Relaxed structures: Pnna SnWO4(010) on Cmcm Ta3N5(001)

2 cells of SnWO4(010) on 3 of Ta3N5(001), with [10-1] along [310]; the film is strained by +4.4% and +2.8% in the plane and −1.8% along its normal. The learned potential PET-MAD placed the film on the substrate, for up to three pairs of terminations. DFT then relaxed up to 6 Å on each side of the interface, with the rest of the substrate held and the rest of the film rigid, and the same atoms of each slab alone.

The interface (75 N, 64 O, 16 Sn, 45 Ta and 16 W atoms), relaxed in r2SCAN+rVV10:
216
Lattice="5.811 5.1202 0 -5.811 5.1202 0 0 0 61.44" pbc="T T F"
N -1.94 2.02 6.84
N 1.934 2.02 6.84
N -0.003 7.14 6.84
Ta -0.003 1.461 7.106
Ta -1.94 6.581 7.106
Ta 1.934 6.581 7.106
N -1.939 4.817 7.562
N 1.935 4.817 7.562
N -0.002 9.937 7.562
Ta -1.938 3.241 8.665
Ta 1.936 3.241 8.665
Ta -0.001 8.361 8.665
N -0.001 2.507 8.775
N -1.938 7.627 8.775
N 1.936 7.627 8.775
N -1.935 4.658 10.173
N 1.939 4.658 10.173
N 0.002 9.778 10.173
N -1.938 1.987 10.577
N 1.937 1.987 10.577
N -0.001 7.107 10.577
Ta 0.002 1.381 10.774
Ta -1.935 6.501 10.774
Ta 1.939 6.501 10.774
Ta -1.937 3.752 11.987
Ta 1.937 3.752 11.987
Ta 0 8.872 11.987
N 0 3.158 12.127
N -1.937 8.278 12.127
N 1.937 8.278 12.127
N 0 0.482 12.594
N -1.937 5.602 12.594
N 1.937 5.602 12.594
Ta 0 2.016 13.938
N -1.937 2.694 13.938
N 1.937 2.694 13.938
Ta -1.937 7.136 13.938
Ta 1.937 7.136 13.938
N 0 7.814 13.938
N 0 0.482 15.282
N -1.937 5.602 15.282
N 1.937 5.602 15.282
N 0 3.158 15.75
N -1.937 8.278 15.75
N 1.937 8.278 15.75
Ta -1.937 3.752 15.89
Ta 1.937 3.752 15.89
Ta 0 8.872 15.89
Ta 0 1.369 17.123
Ta -1.937 6.489 17.123
Ta 1.937 6.489 17.123
N -1.937 1.963 17.263
N 1.937 1.963 17.263
N 0 7.083 17.263
N -1.937 4.639 17.73
N 1.937 4.639 17.73
N 0 9.759 17.73
N 0 2.426 19.074
Ta -1.937 3.104 19.074
Ta 1.937 3.104 19.074
N -1.937 7.547 19.074
N 1.937 7.547 19.074
Ta 0 8.224 19.074
N -1.937 4.639 20.418
N 1.937 4.639 20.418
N 0 9.759 20.418
N -1.937 1.963 20.886
N 1.937 1.963 20.886
N 0 7.083 20.886
Ta 0 1.369 21.026
Ta -1.937 6.489 21.026
Ta 1.937 6.489 21.026
Ta -1.937 3.752 22.259
Ta 1.937 3.752 22.259
Ta 0 8.872 22.259
N 0 3.158 22.399
N -1.937 8.278 22.399
N 1.937 8.278 22.399
N 0 0.482 22.866
N -1.937 5.602 22.866
N 1.937 5.602 22.866
Ta 0 2.016 24.21
N -1.937 2.694 24.21
N 1.937 2.694 24.21
Ta -1.937 7.136 24.21
Ta 1.937 7.136 24.21
N 0 7.814 24.21
N 0 0.482 25.554
N -1.937 5.602 25.554
N 1.937 5.602 25.554
N 0 3.158 26.022
N -1.937 8.278 26.022
N 1.937 8.278 26.022
Ta -1.937 3.752 26.162
Ta 1.937 3.752 26.162
Ta 0 8.872 26.162
Ta 0.01 1.361 27.368
Ta -1.936 6.505 27.375
Ta 1.93 6.489 27.382
N -1.947 1.961 27.546
N 1.946 1.971 27.553
N -0.001 7.108 27.578
N -1.917 4.651 27.989
N 1.866 4.651 27.975
N 0.076 9.761 27.988
N -0.023 2.438 29.305
Ta -1.959 3.166 29.365
Ta 1.952 3.155 29.409
N -1.941 7.572 29.371
N 1.955 7.566 29.432
Ta 0.014 8.244 29.426
N -2.012 4.73 30.64
N 2.118 4.774 30.61
N -0.283 9.849 30.601
Ta -0.009 1.404 31.011
N 1.865 1.998 31.083
N -1.86 2.068 31.24
Ta -1.977 6.514 31.178
N -0.009 7.03 31.179
Ta 1.912 6.466 31.265
Sn 3.965 4.193 32.254
Sn -2.472 3.84 32.627
O -2.509 6.158 33.111
O -0.426 4.29 33.206
O 2.608 5.92 33.171
O 5.578 4.947 33.397
O 1.424 2.668 34.386
O 1.266 7.843 34.442
O -1.675 2.624 34.529
O -1.497 8.001 34.611
W 0.203 3.869 34.864
W 2.962 6.461 35.004
W -2.597 6.633 34.965
W 0.27 9.197 34.983
O -4.218 5.27 35.344
O 1.337 5.203 35.372
O 4.174 5.292 35.52
O -1.436 5.381 35.458
O -0.224 3.18 36.565
O 2.583 7.249 36.67
O -3.102 7.309 36.666
O -0.089 8.556 36.706
Sn 0.695 1.681 37.763
Sn 0.695 6.801 37.763
Sn -2.328 3.827 37.862
Sn 3.483 3.827 37.862
O -1.442 2.225 39.024
O 1.542 3.32 38.966
O -1.442 7.345 39.024
O 1.542 8.44 38.966
O -0.135 5.206 40.119
O 5.676 5.206 40.119
O -2.915 5.242 40.162
O 2.896 5.242 40.162
W 1.064 4.028 40.669
W -1.841 6.585 40.682
W 3.97 6.585 40.682
W 1.064 9.148 40.669
O 2.758 2.631 41.229
O -0.019 2.692 41.185
O -0.019 7.812 41.185
O 2.758 7.751 41.229
O -4.346 4.782 42.326
O 1.465 4.782 42.326
O -1.357 5.882 42.384
O 4.454 5.882 42.384
Sn 0.584 1.271 43.487
Sn 0.584 6.391 43.487
Sn -2.201 4.239 43.593
Sn 3.61 4.239 43.593
O -0.271 4.765 44.701
O -0.271 9.885 44.701
O -3.099 5.832 44.76
O 2.712 5.832 44.76
O 1.403 2.862 45.839
O 1.403 7.982 45.839
O -1.617 2.817 45.881
O -1.617 7.937 45.881
W 0.211 4.042 46.399
W -2.695 6.601 46.41
W 3.116 6.601 46.41
W 0.211 9.162 46.399
O -4.511 5.368 46.925
O 1.3 5.368 46.925
O -1.486 5.436 46.967
O 4.325 5.436 46.967
O -0.197 3.275 48.048
O -0.197 8.395 48.048
O -3.182 7.319 48.105
O 2.629 7.319 48.105
Sn 0.695 1.681 49.223
Sn 0.695 6.801 49.223
Sn -2.328 3.827 49.321
Sn 3.483 3.827 49.321
O 1.542 3.31 50.401
O 1.542 8.431 50.401
O -1.434 2.24 50.52
O -1.434 7.361 50.52
O -0.335 5.036 51.498
O 5.476 5.036 51.498
O -3.213 5.402 51.562
O 2.598 5.402 51.562
W 1.002 4.053 52.086
W -2.005 6.606 52.129
W 3.806 6.606 52.129
W 1.002 9.174 52.086
O 0.103 2.576 52.7
O -3.032 2.8 52.691
O 2.779 2.8 52.691
O 0.103 7.696 52.7
O -4.567 4.88 53.704
O 1.244 4.88 53.704
O -1.449 5.965 53.749
O 4.362 5.965 53.749
Sn 0.385 1.451 54.574
Sn 0.385 6.571 54.574

The strained slab of Pnna SnWO4(010) alone (64 O, 16 Sn and 16 W atoms), relaxed in r2SCAN+rVV10:
96
Lattice="5.811 5.1202 0 -5.811 5.1202 0 0 0 35.84" pbc="T T F"
Sn -2.03 4.045 6.923
Sn 3.781 4.045 6.923
O -0.212 4.673 7.72
O -0.212 9.794 7.72
O -2.892 5.746 7.765
O 2.919 5.746 7.765
O 1.412 2.734 8.753
O -1.721 2.929 8.782
O 1.411 7.853 8.753
O -1.721 8.049 8.782
W 0.355 4.026 9.335
W 0.355 9.146 9.334
W -2.641 6.568 9.386
W 3.171 6.569 9.386
O -4.237 5.224 9.913
O 1.575 5.224 9.913
O -1.295 5.586 9.962
O 4.517 5.587 9.962
O -0.202 3.259 10.936
O -0.202 8.379 10.936
O -3.19 7.315 11.058
O 2.621 7.315 11.058
Sn 0.685 1.681 12.142
Sn 0.685 6.801 12.142
Sn -2.339 3.827 12.24
Sn 3.472 3.827 12.24
O 1.531 3.32 13.344
O 1.531 8.44 13.344
O -1.453 2.225 13.402
O -1.453 7.346 13.402
O -2.926 5.242 14.54
O -0.145 5.206 14.497
O 2.885 5.242 14.54
O 5.666 5.206 14.497
W 1.053 4.028 15.048
W 1.053 9.148 15.048
W -1.852 6.585 15.06
W 3.959 6.585 15.06
O 2.748 2.631 15.607
O -0.03 2.692 15.563
O -0.03 7.813 15.563
O 2.748 7.752 15.607
O -4.357 4.782 16.704
O 1.454 4.782 16.704
O -1.367 5.882 16.762
O 4.444 5.883 16.762
Sn 0.574 1.271 17.865
Sn 0.574 6.391 17.865
Sn -2.211 4.239 17.971
Sn 3.6 4.239 17.971
O -0.281 4.765 19.079
O -3.11 5.832 19.138
O 2.701 5.832 19.138
O -0.282 9.885 19.079
O 1.393 2.862 20.217
O 1.393 7.982 20.217
O -1.628 2.817 20.26
O -1.628 7.937 20.26
W 0.2 4.042 20.777
W -2.706 6.601 20.789
W 3.105 6.601 20.789
W 0.2 9.162 20.777
O -4.521 5.368 21.304
O -1.496 5.436 21.346
O 1.29 5.368 21.304
O 4.315 5.436 21.346
O -0.208 3.275 22.427
O -0.208 8.395 22.427
O -3.192 7.319 22.483
O 2.619 7.319 22.483
Sn 0.685 1.681 23.601
Sn 0.685 6.801 23.601
Sn -2.339 3.827 23.7
Sn 3.472 3.827 23.7
O 1.532 3.311 24.779
O 1.532 8.431 24.779
O -1.445 2.241 24.898
O -1.445 7.361 24.898
O -0.345 5.037 25.876
O 5.466 5.037 25.876
O -3.224 5.403 25.94
O 2.587 5.403 25.94
W 0.991 4.053 26.464
W -2.015 6.606 26.507
W 3.796 6.606 26.507
W 0.991 9.174 26.464
O 0.093 2.576 27.079
O -3.042 2.8 27.07
O 2.769 2.8 27.07
O 0.093 7.696 27.079
O -4.577 4.88 28.082
O 1.234 4.88 28.082
O -1.459 5.965 28.127
O 4.352 5.965 28.127
Sn 0.375 1.451 28.952
Sn 0.375 6.571 28.952
